Relaxed structures: Fm-3m Xe(100) on Fm-3m PbS(100)

1 cell of Xe(100) on 1 of PbS(100), with [01-1] along [011]; the film is strained by −2.9% and −2.9% in the plane and +3.8% along its normal. The learned potential PET-MAD placed the film on the substrate, for up to three pairs of terminations. DFT then relaxed up to 6 Å on each side of the interface, with the rest of the substrate held and the rest of the film rigid, and the same atoms of each slab alone.

The interface (8 Pb, 8 S and 6 Xe atoms), relaxed in r2SCAN+rVV10:
22
Lattice="4.2033 0 0 0 4.2033 0 0 0 53.76" pbc="T T F"
Pb 2.106 2.104 6.642
S 0.006 0.008 6.689
S 2.107 2.099 9.42
Pb 0.003 4.201 9.463
S 0 0 12.572
Pb 2.102 2.102 12.572
Pb 0 0 15.545
S 2.102 2.102 15.545
S 0 0 18.517
Pb 2.102 2.102 18.517
Pb 0 0 21.489
S 2.102 2.102 21.489
Pb 2.084 2.103 24.605
S 4.186 0 24.651
S 2.078 2.104 27.375
Pb 4.189 4.2 27.419
Xe 4.136 2.078 31.078
Xe 2.034 4.181 34.239
Xe 4.135 2.105 37.441
Xe 2.033 0.003 40.617
Xe 4.123 2.092 43.845
Xe 2.011 0.002 47.118

The slab of Fm-3m PbS(100) alone (8 Pb and 8 S atoms), relaxed in r2SCAN+rVV10:
16
Lattice="4.2033 0 0 0 4.2033 0 0 0 34.56" pbc="T T F"
S 0.006 0.008 6.936
Pb 2.106 2.104 6.89
S 2.107 2.099 9.667
Pb 0.003 4.201 9.711
S 0 0 12.82
Pb 2.102 2.102 12.82
Pb 0 0 15.792
S 2.102 2.102 15.792
S 0 0 18.764
Pb 2.102 2.102 18.764
Pb 0 0 21.736
S 2.102 2.102 21.736
Pb 2.096 2.098 24.851
S 4.2 4.199 24.898
S 2.095 2.101 27.62
Pb 4.2 4.189 27.67

The strained slab of Fm-3m Xe(100) alone (6 Xe atoms), relaxed in r2SCAN+rVV10:
6
Lattice="4.2033 0 0 0 4.2033 0 0 0 30.24" pbc="T T F"
Xe 4.111 2.1 7.033
Xe 2.022 4.2 10.289
Xe 4.135 2.105 13.53
Xe 2.033 0.003 16.707
Xe 4.123 2.092 19.935
Xe 2.011 0.002 23.207
